Cubic Na6OTe2 from first principles

This crystal was derived from Cs6OTe2 (Fm-3m; itself a constructed crystal) by replacing Cs by Na.

HSE06: hybrid DFT (VASP), gave the structure
G0W0@HSE06: many-body GW (VASP), at the HSE06 geometry
r2SCAN: meta-GGA DFT (VASP), relaxed for itself

Computing times, on virtual CPUs of a shared Intel Xeon server
Method | k-points | One run
HSE06 (VASP) | 3×3×3 | 6.1 min on 4 CPUs
r2SCAN (VASP) | 4×4×4 | 2.6 min on 1 CPU
LAK (VASP) | 4×4×4 | 3.8 min on 2 CPUs
DD-RSH-CAM (VASP) | 2×2×2 | 2.8 min on 1 CPU
G0W0@HSE06 (VASP) | 2×2×2 | 9.8 min on 16 CPUs
evGW0@PBEsol (VASP) | 2×2×2 | 8 min on 8 CPUs
One run is the wall time to compute the 9-atom cell from scratch, at fixed geometry with those k-points, plus any analysis of its bands, orbitals and charges, which differs between methods. One run of DD-RSH-CAM (VASP) leaves out the run for its permittivity. Semilocal runs correct the energies, forces and stresses of HSE06 (VASP) for a coarse k-mesh, and a single run's time leaves them out.

The G0W0@HSE06 gap is rough, as its basis and k-mesh aren't fully converged. Spin-orbit coupling is left out of the properties listed below, though the crystal holds Te.

The crystal is cubic (Fm-3m). Its primitive cell in extended XYZ format, in Å:
9
Lattice="0 4.827 4.827 4.827 0 4.827 4.827 4.827 0" pbc="T T T"
O 0 0 0
Te 2.414 2.414 2.414
Te 7.241 7.241 7.241
Na 2.188 4.827 4.827
Na 7.466 4.827 4.827
Na 4.827 2.188 4.827
Na 4.827 7.466 4.827
Na 4.827 4.827 2.188
Na 4.827 4.827 7.466

Na has 1 O at 2.19 and 4 Te at 3.42 Å.

Property | Method and value
Band gap (eV) | HSE06 gives 1.46, G0W0@HSE06 gives 2.03, r2SCAN gives 1.26
Formation energy (eV/atom) | HSE06 gives −1.042, r2SCAN gives −1.153
Volume per atom (Å³) | HSE06 gives 24.99, r2SCAN gives 24.76
Harmonic-mean electron mass (m_e) | r2SCAN gives 0.212
Harmonic-mean hole mass (m_e) | r2SCAN gives 1.57

In HSE06 the gap is indirect; the conduction edge is mainly Na s and Te s. The self-consistent evGW0@PBEsol in the program VASP gives a band gap of 1.71 eV. PBEsol in the program VASP disagrees on the band gap, giving 0.73 eV.

At 0 K, PBEsol in the program VASP finds no imaginary vibration at the zone centre, though the machine-learned potential SevenNet-l3i5 finds a vibration that is very soft or unstable.